Relaxed structures: amorphous SiO2/HfO2 with an oxide layer of 75% Te and 25% Nb

Each slab has the added oxide between SiO2 below and HfO2 above. Learned potentials melted, quenched and relaxed it. DFT then relaxed only its middle, for up to 12 steps.

A slab (Hf24Nb2O113Si24Te6), relaxed in r2SCAN:
169
Lattice="10.5 0 0 0 10.5 0 0 0 30" pbc="T T F"
O 6.931 1.698 5.187
O 6.355 4.455 5.416
O 7.755 9.486 5.411
O 8.863 3.273 5.536
O 6.727 7.056 5.686
Si 7.271 3.165 5.831
O 9.401 7.14 5.774
Si 6.895 0.259 5.989
O 0.881 2.665 6.024
O 5.298 10.439 5.991
O 4.234 6.1 6.101
Si 8.002 7.991 6.073
Si 5.842 5.8 6.232
O 1.516 6.285 6.24
O 3.029 1.208 6.609
O 3.01 3.944 6.631
Si 10.006 3.238 6.673
Si 2.876 5.554 6.825
Si 10.464 6.344 6.78
Si 2.219 2.569 6.943
O 10.113 4.796 7.119
Si 4.367 0.51 7.194
O 7.133 3.147 7.444
O 7.339 0.576 7.547
O 8.03 8.326 7.657
O 6.109 5.636 7.819
O 9.803 2.257 7.992
O 5.075 1.674 8.097
O 10.271 7.116 8.204
O 4.183 9.731 8.156
Si 6.678 1.872 8.314
O 2.779 5.827 8.424
O 1.797 2.549 8.523
Si 8.895 7.682 8.862
Si 0.358 2.263 9.187
Si 6.413 6.423 9.202
O 5.694 7.886 9.296
O 8.012 6.477 9.422
Si 4.383 8.839 9.531
O 7.079 1.998 9.844
O 3.194 7.803 9.949
O 0.325 0.861 9.969
Si 2.711 6.246 9.984
O 9.15 8.724 10.061
O 10.423 3.46 10.17
O 6.037 5.504 10.437
O 1.216 6.192 10.608
O 4.479 9.832 10.829
O 3.577 5.212 10.933
Si 6.936 2.449 11.386
Si 0.663 0.651 11.546
Si 5.059 4.859 11.51
O 5.565 3.303 11.591
O 2.24 0.467 11.677
Si 9.875 3.338 11.682
Si 9.35 8.718 11.669
O 8.256 3.305 11.779
Si 0.486 6.117 12.049
O 0.002 9.78 12.034
O 9.82 7.245 12.148
Si 3.628 10.303 12.152
O 6.999 1.117 12.286
O 0.088 1.998 12.291
O 10.301 4.697 12.404
O 8.005 9.195 12.449
O 4.347 1.072 12.887
O 5.272 5.536 12.977
O 1.61 6.287 13.189
O 3.46 9.115 13.244
Si 7.65 0.035 13.305
O 9.008 0.532 14.006
Te 6.7 5.475 14.293
O 6.986 7.311 14.405
O 6.49 10.346 14.463
Nb 5.149 1.28 14.573
O 6.014 2.781 14.62
Si 1.421 6.448 14.78
O 1.594 8.067 15.031
O 4.38 7.37 15.089
O 10.481 5.978 15.298
Te 3.267 8.9 15.258
O 1 1.089 15.404
O 2.536 5.578 15.587
Te 9.614 1.366 15.697
O 3.756 1.226 15.839
O 5.556 5.198 15.755
Te 8.229 8.235 15.922
O 8.183 6.231 16.39
Te 4.042 6.164 16.637
O 9.184 10.396 16.675
Nb 2.116 1.89 16.938
O 10.061 7.892 17.143
O 3.061 3.391 17.239
O 3.264 7.984 17.196
O 6.908 8.469 17.172
Te 9.857 5.988 17.256
O 0.299 2.494 17.422
O 2.358 1.298 18.694
O 8.503 4.212 18.964
O 5.212 4.294 19.036
O 8.893 6.737 18.95
O 5.085 7.012 19.046
O 4.999 9.519 19.044
O 5.199 1.8 19.112
O 1.507 6.808 19.082
O 1.579 9.399 19.072
O 8.499 1.711 19.155
O 8.597 9.294 19.231
Hf 10.17 3.065 19.343
O 1.573 3.896 19.346
Hf 6.705 8.416 19.279
Hf 3.521 3.137 19.373
Hf 3.316 8.295 19.356
Hf 10.384 8.305 19.441
Hf 6.84 3.043 19.526
Hf 8.594 0.319 20.604
Hf 1.665 0.354 20.585
Hf 5.057 0.423 20.587
Hf 1.584 5.539 20.628
Hf 8.577 5.641 20.628
Hf 5.142 5.7 20.581
O 10.243 4.53 20.837
O 3.439 4.574 20.827
O 6.778 9.821 20.798
O 0.003 1.796 20.886
O 6.866 4.515 20.935
O 6.918 7.092 20.926
O 3.337 9.76 20.879
O 10.404 9.799 20.887
O 3.326 1.834 21.021
O 3.348 7.069 21.015
O 6.841 1.814 21.114
O 10.322 7.076 21.082
O 1.614 0.688 22.718
O 5.117 0.689 22.717
O 8.612 0.682 22.715
O 1.609 5.937 22.715
O 5.115 5.939 22.713
O 8.618 5.932 22.713
O 1.615 3.213 22.906
O 5.114 3.215 22.904
O 8.614 3.208 22.909
O 1.615 8.463 22.907
O 5.114 8.465 22.904
O 8.616 8.459 22.906
Hf 3.364 2.097 23.198
Hf 6.863 2.095 23.2
Hf 10.365 2.094 23.198
Hf 3.363 7.349 23.196
Hf 6.863 7.346 23.194
Hf 10.364 7.343 23.199
Hf 1.614 4.681 24.297
Hf 5.114 4.682 24.294
Hf 8.614 4.68 24.298
Hf 1.615 9.93 24.299
Hf 5.115 9.931 24.298
Hf 8.614 9.928 24.298
O 3.365 0.722 24.669
O 6.865 0.722 24.674
O 10.362 0.72 24.67
O 3.365 3.532 24.724
O 6.861 3.532 24.724
O 10.366 3.529 24.724
O 3.363 5.973 24.665
O 6.864 5.973 24.666
O 10.362 5.97 24.674
O 3.365 8.78 24.725
O 6.863 8.78 24.721
O 10.365 8.779 24.726

A slab (Hf24Nb2O113Si24Te6), relaxed in r2SCAN:
169
Lattice="10.5 0 0 0 10.5 0 0 0 30" pbc="T T F"
O 0.493 5.216 5.13
O 2.573 7.153 5.318
O 10.473 7.84 5.573
O 10.097 2.412 5.734
Si 1.056 6.641 5.756
O 5.292 7.533 5.838
O 3.752 9.564 5.87
O 7.954 8.522 5.983
Si 0.107 3.94 6.122
O 7.368 5.939 6.198
Si 3.743 7.962 6.17
O 5.491 1.182 6.337
Si 6.806 7.455 6.453
Si 9.496 8.738 6.525
O 10.063 10.273 6.46
O 2.925 1.389 6.609
Si 4.159 0.345 6.762
Si 9.605 1.288 6.842
O 1.523 3.655 6.826
O 8.011 1.134 6.87
O 6.892 3.44 6.99
O 9.396 4.462 7.06
Si 7.82 4.749 7.223
Si 6.64 1.864 7.268
O 1.114 6.364 7.348
Si 2.595 2.684 7.5
O 3.295 7.754 7.734
O 3.906 3.559 7.819
O 6.683 7.696 8.065
O 9.544 8.254 8.086
O 10.08 1.79 8.336
O 5.128 5.672 8.287
O 4.412 10.347 8.299
Si 2.109 6.927 8.48
O 7.615 5.301 8.742
O 6.284 1.548 8.833
O 2.072 2.208 8.936
Si 4.027 4.717 8.94
Si 6.416 6.373 8.95
O 2.714 5.618 9.19
Si 0.837 1.289 9.303
O 1.754 10.369 9.291
Si 5.284 0.453 9.523
O 1.17 7.697 9.55
Si 10.105 8.168 9.615
O 6.136 9.756 10.235
O 5.928 7.009 10.324
O 4.366 4.14 10.448
O 10.013 9.564 10.43
O 9.202 7.173 10.534
Si 2.857 10.091 10.525
O 4.041 0.766 10.562
O 3.775 8.705 10.608
O 0.288 1.476 10.81
Si 5.382 8.448 10.849
Si 0.255 0.02 11.535
O 1.824 10.089 11.784
Si 4.076 4.431 12.051
Si 9.206 6.763 12.119
O 2.508 4.872 12.223
O 10.404 5.67 12.26
O 5.88 8.181 12.376
O 5.099 5.615 12.485
O 7.725 6.2 12.503
O 9.918 0.053 12.894
Si 1.326 5.605 13.047
Si 6.226 6.645 12.967
O 4.377 3.216 13.096
O 9.501 7.998 13.128
O 1.743 7.14 13.378
O 3.804 8.667 13.899
Si 9.974 9.315 13.961
O 0.928 4.847 14.448
O 6.093 6.953 14.546
O 0.993 9.306 14.502
O 6.717 2.235 14.716
Te 5.51 9.183 14.678
Nb 5.125 2.843 14.886
Te 2.352 7.983 14.985
O 4.642 0.365 15.153
O 3.26 5.996 15.234
O 8.985 9.565 15.204
O 5.399 4.519 15.661
Te 1.958 4.66 16.053
O 4.989 8.385 16.304
O 4.04 2.305 16.504
Nb 5.216 6.337 16.472
O 0.153 3.609 16.721
Te 9.211 0.171 16.847
Te 8.983 4.467 16.886
O 1.332 6.049 17.124
O 2.733 10.1 17.136
Te 4.358 0.557 17.2
O 7.961 2.998 17.409
O 6.808 6.25 17.368
O 7.617 9.854 17.385
O 0.026 9.667 17.711
O 3.979 6.441 17.809
O 9 5.073 18.704
O 3.481 1.297 18.945
Hf 1.788 9.906 18.965
O 8.683 0.954 19.1
O 3.471 4.308 19.131
Hf 2.202 6.095 19.124
O 6.142 1 19.227
O 0.903 1.222 19.207
O 1.276 7.942 19.238
O 8.677 8.004 19.189
O 1.001 4.443 19.286
O 6.37 4.473 19.342
O 6.114 8.08 19.268
Hf 7.358 2.64 19.377
Hf 7.374 6.391 19.43
Hf 7.471 9.701 19.473
Hf 2.196 2.802 19.678
O 3.585 9.604 20.189
O 3.627 6.406 20.573
Hf 10.112 8.003 20.639
Hf 4.735 0.989 20.68
Hf 9.997 1.03 20.687
O 8.853 2.921 20.67
Hf 4.819 4.512 20.651
Hf 10.042 4.624 20.689
Hf 4.773 8.053 20.735
O 8.832 6.23 20.929
O 0.853 9.828 21.006
O 8.858 9.768 20.965
O 3.585 2.707 21.104
O 6.084 2.701 21.119
O 0.887 6.258 21.1
O 6.1 6.279 21.141
O 0.831 2.772 21.218
O 6.046 9.815 21.175
O 4.95 1.028 22.803
O 10.201 1.025 22.799
O 4.951 4.532 22.805
O 10.202 4.526 22.795
O 4.95 8.028 22.806
O 10.2 8.026 22.796
O 2.231 1.025 23.002
O 7.48 1.024 22.989
O 2.232 4.523 22.999
O 7.481 4.524 22.99
O 2.231 8.026 23.001
O 7.477 8.022 22.997
Hf 1.118 2.774 23.284
Hf 6.366 2.774 23.28
Hf 1.118 6.274 23.281
Hf 6.363 6.272 23.288
Hf 1.117 9.774 23.284
Hf 6.365 9.774 23.283
Hf 3.705 1.024 24.39
Hf 8.951 1.022 24.381
Hf 3.703 4.524 24.392
Hf 8.954 4.522 24.38
Hf 3.703 8.025 24.392
Hf 8.954 8.021 24.382
O 2.558 2.775 24.816
O 5.001 2.778 24.757
O 7.807 2.772 24.804
O 10.249 2.777 24.755
O 2.557 6.275 24.811
O 5 6.275 24.767
O 7.808 6.27 24.81
O 10.249 6.272 24.752
O 2.559 9.775 24.815
O 5.002 9.777 24.761
O 7.809 9.775 24.805
O 10.25 9.771 24.755

A slab (Hf24Nb2O113Si24Te6), relaxed in r2SCAN:
169
Lattice="10.5 0 0 0 10.5 0 0 0 30" pbc="T T F"
O 1.396 0.926 5.279
O 4.021 1.155 5.321
O 2.792 8.955 5.326
O 6.609 2.054 5.474
O 0.823 3.657 5.585
Si 2.76 0.124 5.739
O 9.337 1.757 5.726
O 4.731 3.863 5.849
O 4.261 6.503 5.776
Si 0.438 2.083 5.969
Si 5.057 2.26 6.007
O 1.676 6.366 6.173
Si 2.963 7.455 6.157
O 9.622 5.495 6.386
Si 7.914 2.068 6.48
Si 0.707 5.04 6.523
Si 5.08 5.308 6.574
O 6.716 5.609 6.587
O 8.079 3.522 7.184
Si 8.201 5.135 7.156
O 2.84 0.066 7.358
O 0.707 1.94 7.551
O 5.08 1.998 7.62
O 3.342 8.028 7.634
O 7.493 1.018 7.67
O 5.368 9.921 7.933
O 1.086 4.467 8.035
O 4.499 5.243 8.104
Si 3.788 9.513 8.127
Si 6.01 0.874 8.349
O 8.447 5.785 8.613
Si 0.792 3.009 8.754
O 10.031 2.297 9.606
Si 4.204 5.728 9.636
O 3.652 9.638 9.715
O 1.329 0.2 9.878
O 5.925 1.168 9.912
O 1.889 3.037 9.956
O 2.651 6.083 10.043
O 5.072 7.04 10.101
Si 8.67 6.129 10.165
O 9.374 7.609 10.231
Si 0.001 0.944 10.42
O 9.276 10.371 10.436
O 4.61 4.418 10.499
O 7.115 8.79 10.672
Si 2.422 9.813 10.721
O 1.652 8.412 10.847
Si 8.732 8.913 10.948
O 9.5 4.981 10.964
O 7.291 6.199 10.985
Si 6.257 7.446 11.149
Si 2.073 6.949 11.306
Te 6.924 1.399 11.588
Si 1.694 2.767 11.562
O 0.637 1.533 11.822
Si 4.552 3.676 11.916
O 3.25 2.679 12.062
O 0.739 6.459 12.059
O 5.943 2.896 12.163
O 2.932 10.269 12.175
O 5.647 0.207 12.345
Si 10.384 5.135 12.328
O 0.959 3.94 12.365
O 3.24 6.977 12.431
O 8.998 8.926 12.541
O 5.914 7.584 12.706
O 4.504 4.745 13.108
O 8.115 0.911 13.254
Te 4.202 0.399 13.623
Si 3.625 5.972 13.624
O 9.593 5.201 13.743
Si 8.664 9.986 13.751
O 2.214 5.429 14.188
O 7.558 3.773 14.515
O 4.654 9.329 14.452
Nb 6.256 7.872 14.647
O 10.037 10.174 14.6
O 7.525 9.256 14.661
O 5.417 1.854 14.754
O 7.502 6.42 14.791
O 4.402 6.67 14.84
Si 8.444 5.094 14.96
O 2.027 2.871 15.52
Te 0.634 8.894 15.643
Te 1.361 4.625 15.658
Te 6.771 2.568 15.799
O 1.636 10.422 16.13
O 9.111 4.869 16.41
O 5.756 7.91 16.436
Te 0.669 1.687 16.718
O 5.826 3.941 16.658
O 2.723 5.237 16.795
Hf 3.937 7.092 16.833
O 9.751 8.922 16.915
O 2.247 8.165 16.967
O 0.673 3.541 17.786
O 1.919 1.307 18.125
O 10.014 0.974 18.203
O 7.753 3.252 18.433
O 4.342 5.919 18.44
O 4.318 8.479 18.407
O 7.585 0.444 18.547
O 4.351 0.472 18.525
O 7.59 5.755 18.49
O 7.646 8.515 18.513
Hf 9.345 4.612 18.558
O 0.653 5.932 18.611
Hf 2.609 9.711 18.588
O 4.086 3.416 18.677
Hf 5.98 4.343 18.721
Nb 9.233 9.638 18.747
Hf 2.397 4.511 18.85
O 0.662 9.217 19.001
Hf 5.965 9.714 18.96
Hf 0.661 1.665 19.962
Hf 4.106 1.866 19.995
Hf 7.802 1.892 19.977
O 9.63 3.019 20.017
Hf 7.654 7.02 20.027
Hf 4.261 7.102 20.106
Hf 0.702 7.293 20.068
O 2.548 8.223 20.111
O 5.983 2.873 20.157
O 2.168 3.003 20.191
O 9.356 8.238 20.204
O 2.447 0.407 20.422
O 9.338 5.697 20.416
O 5.941 8.229 20.364
O 5.925 0.415 20.539
O 9.398 0.384 20.479
O 5.91 5.646 20.471
O 2.528 5.719 20.463
O 0.676 1.565 22.133
O 4.186 1.565 22.135
O 7.675 1.565 22.136
O 0.68 6.816 22.132
O 4.184 6.813 22.134
O 7.678 6.815 22.134
O 0.68 4.285 22.322
O 4.182 4.284 22.324
O 7.684 4.285 22.326
O 0.676 9.536 22.336
O 4.179 9.535 22.333
O 7.674 9.534 22.334
Hf 2.428 0.147 22.617
Hf 9.424 0.148 22.619
Hf 5.928 0.152 22.622
Hf 2.432 5.399 22.61
Hf 5.932 5.402 22.61
Hf 9.431 5.399 22.612
Hf 0.678 2.812 23.716
Hf 4.18 2.813 23.717
Hf 7.68 2.813 23.719
Hf 0.677 8.058 23.722
Hf 4.178 8.059 23.722
Hf 7.674 8.059 23.723
O 2.428 1.513 24.089
O 5.928 1.517 24.098
O 9.425 1.513 24.092
O 2.429 3.955 24.135
O 5.931 3.959 24.137
O 9.433 3.957 24.141
O 2.428 6.76 24.088
O 5.929 6.762 24.092
O 9.428 6.762 24.09
O 2.428 9.202 24.145
O 9.424 9.203 24.146
O 5.925 9.206 24.151

A slab (Hf24Nb2O113Si24Te6), relaxed in r2SCAN:
169
Lattice="10.5 0 0 0 10.5 0 0 0 30" pbc="T T F"
O 1.267 0.123 5.304
O 0.49 7.967 5.408
O 6.557 0.323 5.498
O 2.345 2.781 5.476
O 9.202 10.196 5.545
O 3.813 0.568 5.616
O 9.549 5.747 5.796
Si 2.338 1.19 5.933
O 5.148 8.707 5.905
Si 0.176 9.542 5.876
O 1.743 5.409 5.961
O 7.135 4.186 6.122
O 4.388 4.452 6.189
Si 0.481 6.482 6.194
O 7.004 6.656 6.217
Si 5.132 10.328 6.161
Si 2.765 4.144 6.331
Si 7.849 10.387 6.429
Si 8.097 5.47 6.497
Si 6.256 7.944 6.836
Si 5.749 4.013 7.012
O 7.51 8.94 7.1
O 1.971 1.234 7.517
O 0.181 9.492 7.49
O 5.652 2.505 7.566
O 7.8 0.941 7.691
O 5.297 0.058 7.787
O 0.517 6.892 7.768
O 2.685 3.723 7.901
O 8.501 5.274 8.073
O 5.387 7.601 8.166
Si 6.307 1.23 8.338
O 5.978 4.854 8.403
Si 2.272 2.344 8.646
Si 0.326 8.301 8.558
Si 7.292 5.354 9.128
O 3.545 1.683 9.432
O 9.397 8.31 9.379
O 1.622 8.164 9.524
O 1.122 2.893 9.636
Si 5.105 8.236 9.685
O 6.525 1.356 9.942
O 4.353 9.669 9.987
O 6.654 8.487 10.162
O 3.976 7.188 10.251
O 1.862 5.482 10.383
Si 3.494 0.428 10.476
O 7.359 5.899 10.521
Si 2.347 7.08 10.527
Si 8.265 8.658 10.519
O 1.859 0.199 10.733
Si 1.34 3.99 10.859
O 8.439 10.251 10.855
Si 7.48 1.003 11.274
O 10.381 4.022 11.548
O 8.345 2.329 11.669
O 8.611 7.718 11.79
O 2.375 3.276 11.889
O 3.765 1.016 11.998
O 1.881 7.528 12.013
Te 1.861 1.27 12.393
O 6.584 0.548 12.532
Si 9.108 3.561 12.454
O 8.233 4.883 12.549
Si 7.952 6.463 12.615
O 6.379 6.608 12.806
O 5.136 8.874 12.996
O 3.913 6.426 13.074
Te 2.077 6.101 13.408
Si 5.169 7.335 13.534
Si 6.05 10.049 13.718
O 2.071 10.358 13.72
O 9.484 3.154 13.96
O 8.658 6.766 14.116
O 7.393 9.288 14.353
O 5.154 0.255 14.824
O 2.921 4.942 14.941
O 1.705 7.206 14.859
O 5.343 7.392 15.125
Te 4.153 3.568 15.33
Te 8.675 8.222 15.309
Te 3.094 9.827 15.26
Si 10.036 3.42 15.494
O 0.609 2.201 15.625
O 0.371 4.81 15.616
O 5.589 4.646 15.863
O 3.044 1.038 16.076
O 1.505 9.603 16.332
Hf 1.507 6.07 16.628
O 7.704 7.225 16.628
O 8.943 3.357 16.671
Hf 5.621 6.45 16.812
O 9.574 10.373 16.945
Hf 1.097 0.955 16.998
O 3.307 3.544 16.96
O 3.567 6.737 17.075
O 10.488 7.237 17.149
O 6.865 10.255 17.53
Te 5.061 10.453 17.879
O 5.087 1.829 18.413
O 5.49 7.896 18.37
Nb 8.772 0.048 18.534
O 10.231 1.72 18.487
O 10.256 5.031 18.493
Hf 9.07 6.773 18.499
O 2.26 1.738 18.616
O 4.925 5.201 18.629
O 7.642 5.208 18.578
Hf 8.959 3.454 18.715
O 2.319 5.324 18.696
O 7.772 1.722 18.804
Hf 3.635 3.373 18.94
O 2.694 8.495 18.858
O 8.289 8.651 18.939
Nb 3.682 6.907 19.122
O 10.382 10.155 19.742
O 5.233 10.235 19.787
O 10.436 7.053 20.029
Hf 1.004 1.623 20.184
Hf 6.341 1.709 20.223
Hf 0.917 5.146 20.202
Hf 6.313 5.145 20.19
Hf 6.564 8.538 20.158
Hf 1.241 8.714 20.239
O 5.09 3.365 20.387
O 10.318 3.383 20.372
O 5.039 6.914 20.539
O 2.352 3.424 20.593
O 7.599 3.451 20.6
O 7.623 6.816 20.636
O 2.386 6.82 20.713
O 7.553 10.42 20.683
O 2.205 10.453 20.764
O 1.194 1.647 22.321
O 6.441 1.653 22.326
O 6.438 5.147 22.311
O 1.186 5.151 22.325
O 1.187 8.642 22.327
O 6.441 8.643 22.32
O 3.718 1.645 22.52
O 8.967 1.649 22.514
O 3.712 5.147 22.513
O 8.965 5.15 22.524
O 3.715 8.645 22.514
O 8.966 8.65 22.527
Hf 2.602 3.396 22.804
Hf 7.851 3.4 22.805
Hf 2.597 6.896 22.808
Hf 7.853 6.899 22.805
Hf 2.603 10.396 22.806
Hf 7.854 10.399 22.81
Hf 5.186 1.647 23.909
Hf 10.438 1.649 23.903
Hf 5.188 5.146 23.896
Hf 10.436 5.148 23.912
Hf 5.187 8.644 23.902
Hf 10.438 8.648 23.914
O 1.231 3.4 24.276
O 4.04 3.398 24.33
O 6.481 3.403 24.277
O 9.289 3.397 24.334
O 1.23 6.899 24.286
O 4.04 6.896 24.329
O 6.479 6.893 24.273
O 9.288 6.899 24.339
O 1.231 10.398 24.276
O 4.04 10.394 24.333
O 6.48 10.396 24.277
O 9.291 10.405 24.338

A slab (Hf24Nb2O113Si24Te6), relaxed in r2SCAN:
169
Lattice="10.5 0 0 0 10.5 0 0 0 30" pbc="T T F"
O 7.506 3.908 5.091
O 5.923 6.235 5.281
O 10.264 2.8 5.369
Si 8.931 3.667 5.877
O 4.933 3.802 5.924
Si 6.281 4.722 5.852
O 3.517 6.931 5.91
O 5.306 8.948 5.923
O 1.143 0.468 5.999
O 2.437 2.69 6.005
Si 5.055 7.336 6.146
O 4.754 1.205 6.216
O 9.44 5.187 6.187
Si 0.943 2.064 6.284
O 1.452 8.335 6.405
Si 3.985 2.627 6.553
O 1.377 5.684 6.73
Si 2.263 7.018 6.913
Si 4.836 10.209 6.881
Si 1.723 9.815 6.984
O 8.547 2.899 7.26
O 6.855 5.044 7.342
O 3.308 9.922 7.309
Si 10.419 5.594 7.408
O 5.298 7.05 7.734
O 0.447 2.175 7.854
O 3.798 2.827 8.158
O 10.167 6.987 8.185
O 5.816 10.239 8.187
Si 6.586 6.3 8.326
Si 9.658 3 8.439
O 7.691 7.498 8.391
O 1.031 9.946 8.405
O 2.628 7.058 8.493
O 10.247 4.505 8.591
O 6.183 2.21 9.241
Si 9.063 7.505 9.231
Si 5.896 0.598 9.535
Si 4.584 2.53 9.549
O 6.473 5.532 9.729
O 9.624 8.926 9.674
O 9.139 2.527 9.889
Si 0.622 9.56 9.887
O 4.362 0.967 10.075
Si 2.641 7.366 10.096
O 1.976 8.811 10.384
O 8.771 6.546 10.52
O 6.913 10.345 10.529
O 4.298 3.627 10.685
O 4.164 7.298 10.708
O 1.655 6.382 10.937
Si 7.469 5.689 10.996
O 0.276 0.043 11.157
Si 8.768 2.857 11.455
O 8.054 4.32 11.575
O 1.913 3.935 11.796
O 7.602 1.858 12.01
O 6.504 6.473 12.027
O 10.26 8.122 12.007
Si 7.271 0.284 12.064
Si 3.56 4.024 12.081
Si 4.905 6.815 12.089
O 10.038 2.738 12.421
Si 10.157 9.697 12.43
O 4.125 5.462 12.561
Te 0.641 6.59 12.649
O 8.595 10.039 12.658
O 5.925 10.454 12.89
Te 1.496 2.546 13.082
O 4.896 7.984 13.191
O 3.54 2.947 13.295
O 2.077 7.617 13.373
O 3.3 9.948 13.621
Si 4.884 9.518 13.713
O 0.649 9.893 13.702
Si 2.01 9.095 14.128
O 0.936 3.891 14.364
O 10.066 7.232 14.414
O 5.351 9.599 15.234
O 1.182 1.674 15.552
Te 10.229 3.056 15.697
O 2.063 8.818 15.729
O 9.411 4.904 15.778
Te 9.716 6.706 16.167
Te 5.733 3.466 16.34
O 6.066 1.594 16.567
O 0.994 6.51 16.729
O 3.494 0.793 16.942
Te 2.782 7.484 16.939
Nb 5.487 10.314 17.014
O 0.592 3.294 17.336
O 4.194 3.815 17.328
Nb 1.825 1.268 17.393
O 7.166 4.006 17.373
O 4.132 8.841 17.491
O 7.042 9.488 17.453
O 0.603 10.394 17.599
O 2.163 7.885 18.694
O 2.156 2.432 18.992
O 5.372 0.114 19.073
O 9.208 8.012 19.069
O 9.124 2.736 19.236
O 9.268 5.237 19.165
O 5.721 2.732 19.285
O 2.184 5.039 19.251
O 5.622 5.258 19.303
Hf 0.359 3.876 19.442
Hf 0.306 9.346 19.417
O 2.263 10.378 19.385
O 9.109 10.495 19.363
Hf 4.016 3.915 19.467
Hf 7.419 3.904 19.503
O 5.711 8.094 19.453
Hf 7.505 9.117 19.51
Hf 3.93 9.137 19.619
Hf 9.259 6.575 20.678
O 0.565 7.694 20.744
Hf 2.188 1.29 20.822
Hf 5.659 1.334 20.768
Hf 9.14 1.387 20.792
Hf 2.148 6.395 20.762
Hf 5.713 6.57 20.786
O 0.473 2.463 20.927
O 3.863 2.454 20.938
O 3.758 7.628 20.916
O 7.558 7.659 20.978
O 7.408 2.454 21.053
O 7.283 10.4 21.149
O 0.412 5.139 21.189
O 3.919 5.129 21.214
O 7.458 5.166 21.162
O 0.412 10.418 21.191
O 3.989 10.403 21.266
O 2.17 1.042 22.89
O 5.67 1.046 22.89
O 9.171 1.041 22.891
O 2.168 6.29 22.874
O 5.666 6.294 22.873
O 9.172 6.29 22.877
O 2.169 3.76 23.075
O 5.671 3.765 23.077
O 9.173 3.76 23.073
O 2.169 9.015 23.081
O 5.671 9.019 23.085
O 9.169 9.015 23.081
Hf 0.422 4.877 23.356
Hf 3.919 4.876 23.355
Hf 7.423 4.877 23.354
Hf 0.42 10.129 23.373
Hf 3.92 10.129 23.372
Hf 7.421 10.13 23.375
Hf 2.17 2.292 24.472
Hf 5.671 2.294 24.472
Hf 9.172 2.295 24.472
Hf 2.168 7.536 24.463
Hf 5.669 7.537 24.463
Hf 9.169 7.538 24.465
O 0.423 0.995 24.849
O 3.921 0.995 24.848
O 7.421 0.997 24.849
O 0.423 6.241 24.833
O 3.918 6.239 24.831
O 7.418 6.242 24.827
O 0.42 3.439 24.891
O 3.919 3.438 24.888
O 7.423 3.439 24.887
O 0.418 8.682 24.894
O 3.918 8.681 24.892
O 7.42 8.683 24.896
